Relaxed structures from a DFT study of NEt3 adsorbed on bare Cu2O(111)

They can include metastable forms and reference structures, such as a clean host or a free molecule. Learned potentials proposed many of the starting structures, and made any amorphous part.

A slab (C6Cu64H15NO32), relaxed in r2SCAN+rVV10 with the first 48 atoms held:
118
Lattice="11.9648 0 0 -5.9824 10.3618 0 0 0 30" pbc="T T F"
O 3.5 1.739 5
O 9.482 1.739 5
O 0.509 6.92 5
O 6.491 6.92 5
Cu -1.04 2.603 5.627
Cu 4.942 2.603 5.627
Cu -4.031 7.784 5.627
Cu 1.951 7.784 5.627
Cu 3.378 0.077 5.687
Cu 9.361 0.077 5.687
Cu 2.124 2.662 5.716
Cu 8.107 2.662 5.716
Cu 0.387 5.258 5.687
Cu 6.369 5.258 5.687
Cu -0.867 7.843 5.716
Cu 5.116 7.843 5.716
O 0.505 3.472 6.111
O 6.487 3.472 6.111
O -2.486 8.653 6.111
O 3.496 8.653 6.111
Cu -2.011 4.684 6.224
Cu 3.971 4.684 6.224
Cu -5.002 9.865 6.224
Cu 0.98 9.865 6.224
O -0.15 0.395 7.472
O 5.833 0.395 7.472
O -3.141 5.576 7.472
O 2.841 5.576 7.472
Cu 0.05 3.676 7.914
Cu 6.032 3.676 7.914
Cu -2.941 8.857 7.914
Cu 3.041 8.857 7.914
Cu 1.334 1.229 8.211
Cu 4.325 1.218 8.158
Cu 7.316 1.229 8.211
Cu 10.307 1.218 8.158
Cu -1.658 6.41 8.211
Cu 1.334 6.399 8.158
Cu 4.325 6.41 8.211
Cu 7.316 6.399 8.158
Cu 2.772 3.872 8.253
Cu 8.754 3.872 8.253
Cu -0.219 9.053 8.253
Cu 5.763 9.053 8.253
O 2.842 2.11 8.836
O 8.824 2.11 8.836
O -0.149 7.291 8.836
O 5.833 7.291 8.836
O 5.733 3.905 9.743
O -3.334 8.951 9.735
O 2.771 9.117 9.736
O -0.175 3.583 9.759
Cu -1.81 9.894 10.246
Cu 1.25 4.658 10.288
Cu 7.332 4.682 10.293
Cu 5.708 2.183 10.422
Cu -1.63 4.494 10.443
Cu 4.231 4.792 10.365
Cu -3.189 7.21 10.37
Cu 2.74 7.387 10.407
Cu 1.256 9.991 10.357
Cu -0.197 1.899 10.571
Cu -4.791 9.747 10.587
Cu 4.261 9.866 10.579
Cu 2.827 1.852 10.656
Cu 8.694 2.119 10.659
Cu -0.18 7.007 10.654
Cu 5.63 7.263 10.659
O 5.67 0.424 10.956
O -3.081 5.473 11.012
O 2.697 5.635 10.978
O 11.732 0.237 11.439
Cu 2.57 4.443 12.44
Cu -0.524 9.544 12.363
O 2.928 1.469 12.468
O 8.546 2.179 12.491
O -0.156 6.643 12.477
O 5.45 7.219 12.498
Cu 7.86 5.414 12.606
Cu 8.45 0.34 12.728
Cu 10.294 2.754 12.758
Cu 7.19 7.785 12.8
Cu 1.151 7.88 12.849
Cu 3.908 8.205 12.752
Cu -3.011 9.998 12.775
Cu 1.395 2.4 12.92
Cu 4.224 2.706 12.897
Cu 7.001 3.094 12.895
Cu 0.031 4.859 12.879
Cu -1.709 7.527 12.926
Cu 5.463 5.433 12.956
Cu 11.507 0.136 13.302
O 2.42 9.018 13.395
O -3.202 8.343 13.501
O -0.09 3.192 13.553
O 5.486 3.763 13.624
H 2.084 0.665 14.737
H 9.574 1.879 14.779
H 5.289 8.224 14.996
H -5.02 8.809 15.069
H 3.459 9.692 15.222
N 5.467 10.286 15.274
C 5.963 8.894 15.539
H 0.033 1.915 15.579
C 10.05 0.025 15.804
C 1.821 0.758 15.795
C 9.451 1.416 15.762
C 0.33 0.943 15.973
H 8.38 1.343 15.957
H 2.338 1.638 16.18
H -3.769 10.241 16.307
H 9.886 2.086 16.503
H 4.08 10.044 16.844
H 0.075 0.922 17.041
H 6.554 7.479 17.009
C 6.06 8.452 16.994
H 5.088 8.329 17.469
H 6.66 9.131 17.6

A slab (C6Cu64H15NO32), relaxed in r2SCAN+rVV10 with the first 48 atoms held:
118
Lattice="11.9648 0 0 -5.9824 10.3618 0 0 0 30" pbc="T T F"
O 3.5 1.739 5
O 9.482 1.739 5
O 0.509 6.92 5
O 6.491 6.92 5
Cu -1.04 2.603 5.627
Cu 4.942 2.603 5.627
Cu -4.031 7.784 5.627
Cu 1.951 7.784 5.627
Cu 3.378 0.077 5.687
Cu 9.361 0.077 5.687
Cu 2.124 2.662 5.716
Cu 8.107 2.662 5.716
Cu 0.387 5.258 5.687
Cu 6.369 5.258 5.687
Cu -0.867 7.843 5.716
Cu 5.116 7.843 5.716
O 0.505 3.472 6.111
O 6.487 3.472 6.111
O -2.486 8.653 6.111
O 3.496 8.653 6.111
Cu -2.011 4.684 6.224
Cu 3.971 4.684 6.224
Cu -5.002 9.865 6.224
Cu 0.98 9.865 6.224
O -0.15 0.395 7.472
O 5.833 0.395 7.472
O -3.141 5.576 7.472
O 2.841 5.576 7.472
Cu 0.05 3.676 7.914
Cu 6.032 3.676 7.914
Cu -2.941 8.857 7.914
Cu 3.041 8.857 7.914
Cu 1.334 1.229 8.211
Cu 4.325 1.218 8.158
Cu 7.316 1.229 8.211
Cu 10.307 1.218 8.158
Cu -1.658 6.41 8.211
Cu 1.334 6.399 8.158
Cu 4.325 6.41 8.211
Cu 7.316 6.399 8.158
Cu 2.772 3.872 8.253
Cu 8.754 3.872 8.253
Cu -0.219 9.053 8.253
Cu 5.763 9.053 8.253
O 2.842 2.11 8.836
O 8.824 2.11 8.836
O -0.149 7.291 8.836
O 5.833 7.291 8.836
O 5.728 3.911 9.742
O -3.332 8.945 9.734
O 2.776 9.135 9.735
O -0.184 3.575 9.759
Cu -1.812 9.892 10.25
Cu 1.239 4.656 10.283
Cu 7.329 4.682 10.297
Cu 5.7 2.189 10.42
Cu -1.637 4.49 10.449
Cu 4.223 4.798 10.362
Cu -3.185 7.206 10.37
Cu 2.735 7.399 10.394
Cu 1.253 10 10.354
Cu -0.195 1.895 10.585
Cu -4.785 9.755 10.572
Cu 4.266 9.873 10.597
Cu 2.824 1.857 10.653
Cu 8.69 2.129 10.662
Cu -0.191 7.006 10.653
Cu 5.628 7.275 10.66
O 5.662 0.43 10.952
O -3.086 5.474 11.02
O 2.685 5.643 10.961
O 11.751 0.232 11.455
Cu 2.552 4.472 12.441
Cu -0.543 9.58 12.384
O 2.919 1.493 12.465
O 8.52 2.203 12.494
O -0.176 6.657 12.476
O 5.427 7.255 12.5
Cu 7.831 5.474 12.598
Cu 8.38 0.363 12.713
Cu 3.858 8.214 12.701
Cu 10.261 2.784 12.764
Cu 7.148 7.84 12.85
Cu -3.047 10.025 12.793
Cu 1.375 2.418 12.907
Cu 4.21 2.736 12.891
Cu 6.982 3.134 12.887
Cu 0.014 4.87 12.875
Cu -1.728 7.546 12.918
Cu 1.12 7.903 12.854
Cu 5.439 5.47 12.955
Cu 11.847 0.051 13.322
O 2.392 9.045 13.383
O -0.114 3.202 13.545
O -3.215 8.362 13.511
O 5.465 3.8 13.618
H 9.519 1.191 14.664
H 2.216 1.21 14.81
H 5.506 8.152 15.053
H 4.048 9.132 15.059
H -4.332 9.112 15.326
N 5.84 10.201 15.294
H -0.188 1.913 15.561
C 5.004 8.982 15.561
C 9.759 1.24 15.731
C 2.162 0.78 15.814
C -4.761 9.957 15.868
C 11.242 1.05 15.958
H 3.166 0.444 16.078
H 9.469 2.232 16.083
H 9.142 0.501 16.242
H 1.88 1.576 16.503
H -4.89 9.663 16.914
H -0.508 0.983 17.033
H 4.041 7.791 17.032
C 4.759 8.613 17.019
H 5.655 8.267 17.532
H 4.325 9.432 17.591

A slab (C6Cu64H15NO32), relaxed in r2SCAN+rVV10 with the first 48 atoms held:
118
Lattice="11.9648 0 0 -5.9824 10.3618 0 0 0 30" pbc="T T F"
O 3.5 1.739 5
O 9.482 1.739 5
O 0.509 6.92 5
O 6.491 6.92 5
Cu -1.04 2.603 5.627
Cu 4.942 2.603 5.627
Cu -4.031 7.784 5.627
Cu 1.951 7.784 5.627
Cu 3.378 0.077 5.687
Cu 9.361 0.077 5.687
Cu 2.124 2.662 5.716
Cu 8.107 2.662 5.716
Cu 0.387 5.258 5.687
Cu 6.369 5.258 5.687
Cu -0.867 7.843 5.716
Cu 5.116 7.843 5.716
O 0.505 3.472 6.111
O 6.487 3.472 6.111
O -2.486 8.653 6.111
O 3.496 8.653 6.111
Cu -2.011 4.684 6.224
Cu 3.971 4.684 6.224
Cu -5.002 9.865 6.224
Cu 0.98 9.865 6.224
O -0.15 0.395 7.472
O 5.833 0.395 7.472
O -3.141 5.576 7.472
O 2.841 5.576 7.472
Cu 0.05 3.676 7.914
Cu 6.032 3.676 7.914
Cu -2.941 8.857 7.914
Cu 3.041 8.857 7.914
Cu 1.334 1.229 8.211
Cu 4.325 1.218 8.158
Cu 7.316 1.229 8.211
Cu 10.307 1.218 8.158
Cu -1.658 6.41 8.211
Cu 1.334 6.399 8.158
Cu 4.325 6.41 8.211
Cu 7.316 6.399 8.158
Cu 2.772 3.872 8.253
Cu 8.754 3.872 8.253
Cu -0.219 9.053 8.253
Cu 5.763 9.053 8.253
O 2.842 2.11 8.836
O 8.824 2.11 8.836
O -0.149 7.291 8.836
O 5.833 7.291 8.836
O -0.303 3.557 9.743
O 5.767 3.913 9.747
O -3.26 9.14 9.729
O 2.866 8.949 9.767
Cu -1.691 4.665 10.293
Cu 4.171 4.682 10.309
Cu 7.287 4.798 10.348
Cu 1.348 9.895 10.271
Cu -1.722 9.988 10.344
Cu 5.815 2.187 10.417
Cu 1.163 4.469 10.431
Cu 2.735 7.201 10.384
Cu -3.185 7.41 10.401
Cu 8.738 1.837 10.648
Cu -0.255 1.881 10.594
Cu 4.333 9.735 10.619
Cu -4.734 9.883 10.607
Cu 2.881 2.13 10.664
Cu -0.211 7.027 10.655
Cu 5.934 7.282 10.658
O 5.827 0.426 10.95
O 2.609 5.461 11.014
O -3.141 5.652 10.956
O 11.726 0.226 11.501
Cu 8.923 4.476 12.434
Cu 0.08 9.607 12.408
O 8.582 1.48 12.46
O 2.972 2.2 12.499
O -0.285 6.708 12.48
O 6.061 7.24 12.491
Cu 3.647 5.463 12.603
Cu 3.087 0.361 12.738
Cu 1.229 2.8 12.721
Cu -4.356 8.229 12.741
Cu -0.482 4.915 12.84
Cu 4.337 7.829 12.848
Cu 2.577 10.021 12.823
Cu 10.118 2.429 12.88
Cu 7.292 2.72 12.889
Cu 4.515 3.125 12.889
Cu 6.053 5.449 12.934
Cu -1.599 7.933 12.859
Cu 1.272 7.577 12.951
Cu 11.814 0.041 13.376
O -2.884 9.048 13.418
O -0.362 3.239 13.489
O 6.037 3.784 13.613
O 2.765 8.371 13.563
H 2.094 1.447 14.711
H 9.414 1.125 14.783
H 6.003 7.617 14.783
H -4.192 9.425 15.331
H -0.303 2.052 15.429
H 4.154 9.1 15.411
N 5.868 10.32 15.358
C 1.767 1.625 15.739
C 9.464 0.73 15.802
C 6.381 7.854 15.778
C 0.301 1.29 15.917
H 1.912 2.686 15.946
C -5.126 9.296 15.878
C 4.516 9.992 15.921
H 8.483 0.314 16.035
H 7.237 7.204 15.963
H 2.421 1.055 16.4
H 9.65 1.567 16.475
H 5.606 7.604 16.502
H -4.942 9.541 16.933
H 0.053 1.278 16.988
H 4.66 9.744 16.982

A slab (C6Cu64H15NO32), relaxed in r2SCAN+rVV10 with the first 48 atoms held:
118
Lattice="11.9648 0 0 -5.9824 10.3618 0 0 0 30" pbc="T T F"
O 3.5 1.739 5
O 9.482 1.739 5
O 0.509 6.92 5
O 6.491 6.92 5
Cu -1.04 2.603 5.627
Cu 4.942 2.603 5.627
Cu -4.031 7.784 5.627
Cu 1.951 7.784 5.627
Cu 3.378 0.077 5.687
Cu 9.361 0.077 5.687
Cu 2.124 2.662 5.716
Cu 8.107 2.662 5.716
Cu 0.387 5.258 5.687
Cu 6.369 5.258 5.687
Cu -0.867 7.843 5.716
Cu 5.116 7.843 5.716
O 0.505 3.472 6.111
O 6.487 3.472 6.111
O -2.486 8.653 6.111
O 3.496 8.653 6.111
Cu -2.011 4.684 6.224
Cu 3.971 4.684 6.224
Cu -5.002 9.865 6.224
Cu 0.98 9.865 6.224
O -0.15 0.395 7.472
O 5.833 0.395 7.472
O -3.141 5.576 7.472
O 2.841 5.576 7.472
Cu 0.05 3.676 7.914
Cu 6.032 3.676 7.914
Cu -2.941 8.857 7.914
Cu 3.041 8.857 7.914
Cu 1.334 1.229 8.211
Cu 4.325 1.218 8.158
Cu 7.316 1.229 8.211
Cu 10.307 1.218 8.158
Cu -1.658 6.41 8.211
Cu 1.334 6.399 8.158
Cu 4.325 6.41 8.211
Cu 7.316 6.399 8.158
Cu 2.772 3.872 8.253
Cu 8.754 3.872 8.253
Cu -0.219 9.053 8.253
Cu 5.763 9.053 8.253
O 2.842 2.11 8.836
O 8.824 2.11 8.836
O -0.149 7.291 8.836
O 5.833 7.291 8.836
O 5.728 3.912 9.741
O -3.325 8.954 9.738
O 2.761 9.137 9.734
O -0.185 3.571 9.759
Cu 1.233 4.656 10.291
Cu 7.331 4.688 10.288
Cu -1.802 9.89 10.262
Cu 5.702 2.192 10.42
Cu -1.635 4.497 10.449
Cu 4.221 4.802 10.354
Cu -3.185 7.215 10.375
Cu 2.729 7.408 10.406
Cu 1.246 9.998 10.373
Cu -0.201 1.884 10.582
Cu 5.619 7.25 10.648
Cu -4.79 9.746 10.577
Cu 4.255 9.866 10.584
Cu 2.824 1.842 10.656
Cu 8.677 2.123 10.66
Cu -0.177 7.044 10.658
O 5.663 0.438 10.97
O -3.087 5.481 11.02
O 2.682 5.649 10.956
O 11.733 0.212 11.45
Cu 2.609 4.485 12.441
Cu -0.552 9.635 12.437
O 2.914 1.479 12.478
O 8.52 2.205 12.493
O -0.158 6.741 12.487
O 5.41 7.206 12.474
Cu 7.82 5.435 12.593
Cu 10.263 2.822 12.691
Cu 3.888 8.24 12.744
Cu 8.417 0.377 12.781
Cu 0.026 4.942 12.828
Cu 7.135 7.808 12.812
Cu -3.07 10.027 12.84
Cu 1.387 2.446 12.854
Cu 4.204 2.71 12.932
Cu 6.976 3.111 12.912
Cu 5.422 5.423 12.948
Cu -1.731 7.591 12.929
Cu 1.148 7.97 12.888
Cu 5.684 10.274 13.305
O -0.103 3.257 13.447
O -3.25 8.355 13.518
O 2.44 9.069 13.467
O 5.464 3.768 13.655
H 9.845 1.749 14.698
H 4.824 7.648 14.784
H 1.718 0.609 15.155
H 0.436 1.815 15.169
H -4.757 8.661 15.226
N 5.77 10.185 15.287
H 3.742 9.725 15.492
C 0.78 0.895 15.642
C 9.889 1.476 15.756
C 5.33 7.717 15.75
C 6.304 8.879 15.799
C 10.425 0.074 15.932
H 5.883 6.787 15.897
H 8.87 1.516 16.144
H 10.481 2.235 16.267
H 4.566 7.781 16.524
H 6.604 9.029 16.841
H 4.535 10.198 17
C 1.031 1.15 17.124
H 1.682 2.022 17.201
H 1.535 0.325 17.626
H 0.115 1.379 17.669

A slab (C6Cu64H15NO32), relaxed in r2SCAN+rVV10 with the first 48 atoms held:
118
Lattice="11.9648 0 0 -5.9824 10.3618 0 0 0 30" pbc="T T F"
O 3.5 1.739 5
O 9.482 1.739 5
O 0.509 6.92 5
O 6.491 6.92 5
Cu -1.04 2.603 5.627
Cu 4.942 2.603 5.627
Cu -4.031 7.784 5.627
Cu 1.951 7.784 5.627
Cu 3.378 0.077 5.687
Cu 9.361 0.077 5.687
Cu 2.124 2.662 5.716
Cu 8.107 2.662 5.716
Cu 0.387 5.258 5.687
Cu 6.369 5.258 5.687
Cu -0.867 7.843 5.716
Cu 5.116 7.843 5.716
O 0.505 3.472 6.111
O 6.487 3.472 6.111
O -2.486 8.653 6.111
O 3.496 8.653 6.111
Cu -2.011 4.684 6.224
Cu 3.971 4.684 6.224
Cu -5.002 9.865 6.224
Cu 0.98 9.865 6.224
O -0.15 0.395 7.472
O 5.833 0.395 7.472
O -3.141 5.576 7.472
O 2.841 5.576 7.472
Cu 0.05 3.676 7.914
Cu 6.032 3.676 7.914
Cu -2.941 8.857 7.914
Cu 3.041 8.857 7.914
Cu 1.334 1.229 8.211
Cu 4.325 1.218 8.158
Cu 7.316 1.229 8.211
Cu 10.307 1.218 8.158
Cu -1.658 6.41 8.211
Cu 1.334 6.399 8.158
Cu 4.325 6.41 8.211
Cu 7.316 6.399 8.158
Cu 2.772 3.872 8.253
Cu 8.754 3.872 8.253
Cu -0.219 9.053 8.253
Cu 5.763 9.053 8.253
O 2.842 2.11 8.836
O 8.824 2.11 8.836
O -0.149 7.291 8.836
O 5.833 7.291 8.836
O -0.365 3.963 9.703
O -3.355 9.111 9.71
O 5.788 3.772 9.755
O 2.784 8.943 9.754
Cu 1.264 4.675 10.258
Cu -1.737 9.857 10.258
Cu 4.244 9.957 10.304
Cu 5.821 2.029 10.381
Cu -0.374 2.272 10.444
Cu 4.289 4.603 10.448
Cu 7.244 4.753 10.371
Cu -1.826 4.859 10.415
Cu 2.826 7.202 10.388
Cu -4.815 10.031 10.387
Cu -3.362 7.421 10.461
Cu 1.29 9.784 10.453
Cu 8.698 1.919 10.662
Cu 2.567 2.237 10.664
Cu 5.702 7.098 10.664
Cu -0.415 7.432 10.655
O 5.763 0.299 11.034
O 2.781 5.469 11.044
O -0.312 0.548 11.076
O 8.658 5.71 11.133
Cu 4.521 0.677 12.41
Cu 1.518 5.864 12.397
O -0.762 7.751 12.449
O 8.619 1.744 12.508
O 2.204 2.487 12.482
O 5.61 6.904 12.511
Cu 5.179 9.912 12.608
Cu 8.181 4.809 12.746
Cu 9.905 3.031 12.832
Cu 0.665 3.471 12.794
Cu -2.332 8.675 12.78
Cu 2.173 0.691 12.92
Cu 7.051 2.639 12.92
Cu 3.939 2.963 12.897
Cu 5.683 5.101 12.893
Cu 0.987 8.184 12.859
Cu 6.89 8.185 12.877
Cu 2.723 10.306 12.91
Cu -0.783 5.972 12.992
Cu 4.059 7.809 12.957
O -0.851 4.215 13.454
O -3.855 9.35 13.509
O 5.553 3.423 13.553
O 2.582 8.63 13.579
H -3.16 5.959 14.306
H -0.394 9.313 14.624
H 1.286 5.443 14.795
C -3.26 5.763 15.396
H -2.569 8.196 15.408
H 8.203 4.804 15.538
N -1.004 6.833 15.604
C -0.798 9.355 15.642
H -1.393 4.799 15.74
H -1.437 10.238 15.705
H 8.054 6.546 15.786
C 1.114 5.486 15.879
H 0.898 7.594 15.933
C -1.876 5.731 16.028
C -1.628 8.12 15.956
H 0.634 4.553 16.172
C 0.316 6.725 16.242
H 0.039 9.497 16.326
H 2.09 5.534 16.366
H -1.882 8.125 17.033
H -1.985 5.734 17.129
H 0.204 6.785 17.341

A slab (C6Cu64H15NO32), relaxed in r2SCAN+rVV10 with the first 48 atoms held:
118
Lattice="11.9648 0 0 -5.9824 10.3618 0 0 0 30" pbc="T T F"
O 3.5 1.739 5
O 9.482 1.739 5
O 0.509 6.92 5
O 6.491 6.92 5
Cu -1.04 2.603 5.627
Cu 4.942 2.603 5.627
Cu -4.031 7.784 5.627
Cu 1.951 7.784 5.627
Cu 3.378 0.077 5.687
Cu 9.361 0.077 5.687
Cu 2.124 2.662 5.716
Cu 8.107 2.662 5.716
Cu 0.387 5.258 5.687
Cu 6.369 5.258 5.687
Cu -0.867 7.843 5.716
Cu 5.116 7.843 5.716
O 0.505 3.472 6.111
O 6.487 3.472 6.111
O -2.486 8.653 6.111
O 3.496 8.653 6.111
Cu -2.011 4.684 6.224
Cu 3.971 4.684 6.224
Cu -5.002 9.865 6.224
Cu 0.98 9.865 6.224
O -0.15 0.395 7.472
O 5.833 0.395 7.472
O -3.141 5.576 7.472
O 2.841 5.576 7.472
Cu 0.05 3.676 7.914
Cu 6.032 3.676 7.914
Cu -2.941 8.857 7.914
Cu 3.041 8.857 7.914
Cu 1.334 1.229 8.211
Cu 4.325 1.218 8.158
Cu 7.316 1.229 8.211
Cu 10.307 1.218 8.158
Cu -1.658 6.41 8.211
Cu 1.334 6.399 8.158
Cu 4.325 6.41 8.211
Cu 7.316 6.399 8.158
Cu 2.772 3.872 8.253
Cu 8.754 3.872 8.253
Cu -0.219 9.053 8.253
Cu 5.763 9.053 8.253
O 2.842 2.11 8.836
O 8.824 2.11 8.836
O -0.149 7.291 8.836
O 5.833 7.291 8.836
O 5.731 3.905 9.742
O -3.338 8.952 9.735
O 2.769 9.123 9.735
O -0.175 3.59 9.759
Cu -1.812 9.895 10.246
Cu 1.25 4.664 10.289
Cu 7.331 4.683 10.293
Cu 5.706 2.183 10.422
Cu -1.632 4.497 10.445
Cu 4.23 4.795 10.364
Cu -3.191 7.212 10.37
Cu 2.738 7.393 10.406
Cu 1.253 9.992 10.36
Cu -0.198 1.905 10.568
Cu -4.793 9.751 10.587
Cu 4.259 9.871 10.576
Cu 2.827 1.853 10.656
Cu 8.692 2.126 10.659
Cu -0.187 7.013 10.655
Cu 5.628 7.267 10.659
O 5.668 0.425 10.958
O -3.084 5.475 11.014
O 2.697 5.641 10.976
O 11.73 0.244 11.437
Cu 2.573 4.456 12.444
Cu -0.544 9.555 12.371
O 2.926 1.476 12.469
O 8.546 2.193 12.49
O -0.171 6.66 12.479
O 5.438 7.228 12.498
Cu 7.85 5.43 12.603
Cu 8.452 0.356 12.73
Cu 10.298 2.765 12.749
Cu 3.896 8.216 12.747
Cu 7.174 7.794 12.812
Cu 1.138 7.896 12.849
Cu -3.022 10.006 12.782
Cu 1.397 2.412 12.918
Cu 4.222 2.713 12.9
Cu 7 3.106 12.896
Cu 0.027 4.876 12.876
Cu -1.725 7.538 12.934
Cu 5.454 5.443 12.957
Cu 11.476 0.177 13.299
O 2.41 9.033 13.392
O -0.086 3.208 13.546
O -3.219 8.353 13.513
O 5.484 3.772 13.624
H 2.048 0.649 14.73
H 9.609 2.02 14.797
H 5.163 8.288 15.005
H 6.84 8.813 15.062
H 3.39 9.825 15.204
N 5.418 10.343 15.272
C 5.865 8.935 15.54
H 0.042 1.952 15.585
C 10.002 0.13 15.796
C 1.795 0.739 15.791
C 9.456 1.543 15.769
H 8.38 1.508 15.95
C 0.311 0.971 15.975
H 2.343 1.597 16.184
H -3.822 10.203 16.29
H 9.906 2.183 16.528
H 4.011 10.137 16.832
H 0.058 0.951 17.043
H 6.41 7.501 17.007
C 5.961 8.495 16.995
H 4.991 8.419 17.485
H 6.599 9.148 17.59

A slab (C6Cu64H15NO32), relaxed in r2SCAN+rVV10 with the first 48 atoms held:
118
Lattice="11.9648 0 0 -5.9824 10.3618 0 0 0 30" pbc="T T F"
O 3.5 1.739 5
O 9.482 1.739 5
O 0.509 6.92 5
O 6.491 6.92 5
Cu -1.04 2.603 5.627
Cu 4.942 2.603 5.627
Cu -4.031 7.784 5.627
Cu 1.951 7.784 5.627
Cu 3.378 0.077 5.687
Cu 9.361 0.077 5.687
Cu 2.124 2.662 5.716
Cu 8.107 2.662 5.716
Cu 0.387 5.258 5.687
Cu 6.369 5.258 5.687
Cu -0.867 7.843 5.716
Cu 5.116 7.843 5.716
O 0.505 3.472 6.111
O 6.487 3.472 6.111
O -2.486 8.653 6.111
O 3.496 8.653 6.111
Cu -2.011 4.684 6.224
Cu 3.971 4.684 6.224
Cu -5.002 9.865 6.224
Cu 0.98 9.865 6.224
O -0.15 0.395 7.472
O 5.833 0.395 7.472
O -3.141 5.576 7.472
O 2.841 5.576 7.472
Cu 0.05 3.676 7.914
Cu 6.032 3.676 7.914
Cu -2.941 8.857 7.914
Cu 3.041 8.857 7.914
Cu 1.334 1.229 8.211
Cu 4.325 1.218 8.158
Cu 7.316 1.229 8.211
Cu 10.307 1.218 8.158
Cu -1.658 6.41 8.211
Cu 1.334 6.399 8.158
Cu 4.325 6.41 8.211
Cu 7.316 6.399 8.158
Cu 2.772 3.872 8.253
Cu 8.754 3.872 8.253
Cu -0.219 9.053 8.253
Cu 5.763 9.053 8.253
O 2.842 2.11 8.836
O 8.824 2.11 8.836
O -0.149 7.291 8.836
O 5.833 7.291 8.836
O -0.349 3.773 9.736
O 5.774 3.96 9.738
O 2.735 9.091 9.742
O -3.173 8.742 9.76
Cu 1.179 4.708 10.252
Cu -1.759 9.836 10.286
Cu 4.338 9.864 10.292
Cu -0.197 2.033 10.37
Cu 5.728 2.227 10.402
Cu 4.248 4.814 10.362
Cu 2.711 7.367 10.418
Cu -4.622 9.67 10.446
Cu 1.23 9.983 10.358
Cu -1.802 4.567 10.598
Cu 7.26 4.693 10.607
Cu -3.188 7.06 10.595
Cu 2.8 1.851 10.657
Cu 8.62 2.088 10.652
Cu -0.166 7.031 10.652
Cu 5.694 7.304 10.659
O -0.091 0.296 11.01
O 5.671 0.469 10.954
O 2.674 5.607 10.952
O 8.752 5.403 11.491
Cu 2.441 4.42 12.401
Cu -0.41 9.661 12.435
O 2.813 1.529 12.485
O 8.417 2.053 12.48
O -0.072 6.665 12.466
O 5.534 7.38 12.49
Cu 10.829 0.279 12.592
Cu 6.878 3.056 12.741
Cu 5.421 5.546 12.749
Cu 7.279 7.981 12.719
Cu 10.138 2.641 12.843
Cu -0.058 4.838 12.805
Cu -2.974 10.097 12.844
Cu 8.429 0.265 12.937
Cu 1.249 2.393 12.942
Cu 4.126 2.755 12.872
Cu -1.606 7.614 12.877
Cu 1.219 7.904 12.9
Cu 3.994 8.303 12.89
O 5.41 3.872 13.433
Cu 8.669 5.224 13.366
O -0.25 3.187 13.543
O -3.094 8.419 13.488
O 2.478 8.965 13.624
H 6.656 6.952 14.721
H 8.006 2.517 14.773
H -0.764 5.966 14.777
H 6.651 4.455 15.341
N 8.638 5.145 15.348
H -1.747 3.755 15.364
H -2.936 7.208 15.427
C 6.556 6.557 15.736
C 8.427 2.636 15.774
C -1.066 6.223 15.797
C 9.27 3.891 15.885
C 7.232 5.208 15.873
C -2.574 6.31 15.925
H 5.49 6.436 15.934
H 9.062 1.769 15.966
H -0.636 7.2 16.026
H 6.949 7.304 16.426
H 7.603 2.617 16.487
H -0.621 5.489 16.467
H 9.495 4.077 16.945
H 7.273 4.928 16.935
H -2.845 6.372 16.989
